Relaxed surfaces of Ta15GeSnC14 (P21/m)

Miller indices refer to the conventional cell with roughly a = 5.5 Å, b = 3.2 Å, c = 42.9 Å, beta = 90.0°. A slab's termination, or an adsorbate's site, needn't be the most stable one. Unless it was free, the lattice is the bulk crystal's, which may come from another functional.

A (103) slab (84 C, 6 Ge, 6 Sn and 90 Ta atoms), relaxed in r2SCAN:
186
Lattice="3.1618 0 0 0 46.0887 0 0 0 30.1563" pbc="T T F"
C 0.79 35.36 7.637
Ta 2.371 7.074 7.743
C 0.79 8.48 7.843
C 2.371 27.065 7.868
Ge 0.79 18.029 8.047
Ta 2.371 36.654 8.047
Ta 0.79 44.999 7.953
C 2.371 0.294 8.07
Ta 0.79 28.362 8.271
C 0.79 38.254 8.326
Ta 2.371 9.971 8.456
Ta 2.371 20.239 8.522
C 2.371 29.976 8.518
C 0.79 11.541 8.592
Sn 0.79 15.344 8.637
Ta 0.79 1.808 8.692
C 0.79 21.641 8.675
C 2.371 3.344 8.819
Ta 2.371 39.674 8.866
Ta 2.371 12.907 9.044
C 0.79 41.245 9.024
Ta 0.79 31.381 9.053
C 2.371 32.939 9.245
Ta 0.79 4.756 9.32
Ta 2.371 23.121 9.3
Ta 0.79 34.445 9.437
C 0.79 24.656 9.479
Ta 2.371 42.66 9.532
C 2.371 6.392 9.663
Ta 2.371 26.175 9.685
C 0.79 44.293 9.863
C 2.371 36.05 10.034
Ta 0.79 7.914 10.138
C 0.79 27.781 10.257
Ta 2.371 45.809 10.367
C 2.371 9.483 10.451
Ta 0.79 37.587 10.558
C 0.79 1.276 10.679
Sn 2.371 18.637 10.764
Ta 2.371 29.338 10.765
C 2.371 39.136 10.844
Ta 0.79 11.014 10.883
Ta 0.79 21.168 10.972
C 0.79 30.892 11.044
Ta 2.371 2.792 11.129
C 2.371 12.576 11.134
C 2.371 22.636 11.331
Ta 0.79 40.657 11.325
C 0.79 4.335 11.427
Ta 2.371 32.437 11.536
Ta 0.79 13.994 11.636
Ge 2.371 16.142 11.607
C 2.371 42.207 11.608
Ta 0.79 24.174 11.739
Ta 2.371 5.878 11.806
C 0.79 33.952 11.786
Ta 0.79 43.745 12.005
C 2.371 25.703 12.055
Ta 2.371 35.447 12.188
C 0.79 7.382 12.262
Ta 0.79 27.244 12.385
C 2.371 45.26 12.475
Ta 2.371 8.923 12.569
C 0.79 37.008 12.633
Ta 0.79 0.731 12.812
C 2.371 28.757 12.861
C 0.79 10.458 13.02
Ta 2.371 38.569 12.987
Ta 0.79 30.301 13.18
C 2.371 2.241 13.255
Ta 2.371 12.022 13.349
Ge 0.79 19.945 13.326
Ta 2.371 22.199 13.424
C 0.79 40.092 13.439
Ta 0.79 3.785 13.615
C 2.371 31.854 13.625
C 0.79 13.527 13.732
Ta 2.371 41.65 13.768
C 0.79 23.636 13.87
C 2.371 5.318 13.992
Ta 0.79 33.414 14.003
Ta 2.371 14.95 14.167
Sn 0.79 17.415 14.181
C 0.79 43.168 14.207
Ta 2.371 25.155 14.271
Ta 0.79 6.831 14.428
C 2.371 34.93 14.382
C 0.79 26.702 14.617
Ta 2.371 44.685 14.606
Ta 0.79 36.435 14.729
C 2.371 8.384 14.766
C 0.79 0.155 14.988
Ta 2.371 28.25 14.962
Ta 0.79 9.905 15.195
C 2.371 38 15.168
Ta 2.371 1.72 15.427
C 0.79 29.771 15.39
C 2.371 11.454 15.539
Ta 0.79 39.559 15.551
Ta 2.371 31.324 15.728
C 0.79 3.225 15.774
Ta 0.79 13 15.885
C 2.371 41.076 15.949
Sn 2.371 20.74 15.975
Ta 0.79 23.205 15.989
Ta 2.371 4.741 16.153
C 0.79 32.837 16.165
C 2.371 14.519 16.286
C 2.371 24.628 16.424
Ta 0.79 42.593 16.389
C 0.79 6.301 16.532
Ta 2.371 34.37 16.541
Ta 0.79 15.956 16.733
C 2.371 44.152 16.717
Ge 2.371 18.21 16.831
Ta 0.79 26.133 16.808
C 0.79 35.914 16.901
Ta 2.371 7.854 16.976
C 2.371 27.697 17.136
Ta 0.79 45.675 17.169
C 0.79 9.398 17.295
Ta 2.371 37.424 17.345
C 2.371 1.147 17.524
Ta 0.79 29.232 17.587
C 0.79 38.984 17.681
Ta 2.371 10.911 17.771
C 2.371 30.773 17.894
Ta 0.79 2.708 17.968
C 0.79 12.452 18.102
Ta 2.371 40.499 18.151
C 2.371 4.204 18.37
Ta 2.371 13.981 18.418
Ta 0.79 32.277 18.351
Ge 0.79 22.013 18.549
Ta 2.371 24.162 18.521
C 0.79 42.036 18.548
Ta 0.79 5.718 18.62
C 2.371 33.82 18.73
C 0.79 15.519 18.825
Ta 2.371 43.587 18.831
C 0.79 25.579 19.022
Ta 0.79 35.363 19.027
C 2.371 7.264 19.113
Ta 2.371 16.987 19.185
Ta 2.371 27.142 19.273
C 0.79 45.108 19.312
Ta 0.79 8.818 19.392
Sn 0.79 19.518 19.392
C 2.371 36.879 19.477
Ta 2.371 0.569 19.599
C 0.79 28.672 19.705
Ta 0.79 38.435 19.789
C 2.371 10.374 19.899
Ta 2.371 30.242 20.018
C 0.79 2.105 20.123
C 2.371 39.951 20.293
Ta 0.79 11.98 20.472
C 0.79 31.763 20.493
Ta 0.79 41.584 20.624
Ta 2.371 3.711 20.719
C 2.371 13.499 20.677
Ta 2.371 33.399 20.836
C 0.79 5.216 20.912
Ta 0.79 15.034 20.857
Ta 2.371 6.774 21.103
Ta 0.79 25.248 21.112
C 2.371 42.999 21.132
C 0.79 34.812 21.337
Ta 0.79 44.57 21.29
C 2.371 16.514 21.481
Sn 2.371 22.811 21.519
Ta 2.371 36.347 21.464
C 0.79 8.179 21.639
Ta 0.79 17.917 21.634
C 2.371 26.614 21.564
Ta 0.79 28.184 21.7
C 2.371 45.99 21.83
Ta 2.371 9.793 21.886
Ta 0.79 1.501 22.109
Ge 2.371 20.126 22.109
C 0.79 37.861 22.087
Ta 2.371 39.245 22.203
C 0.79 11.09 22.288
C 2.371 29.675 22.313
Ta 0.79 31.081 22.414
C 2.371 2.795 22.519
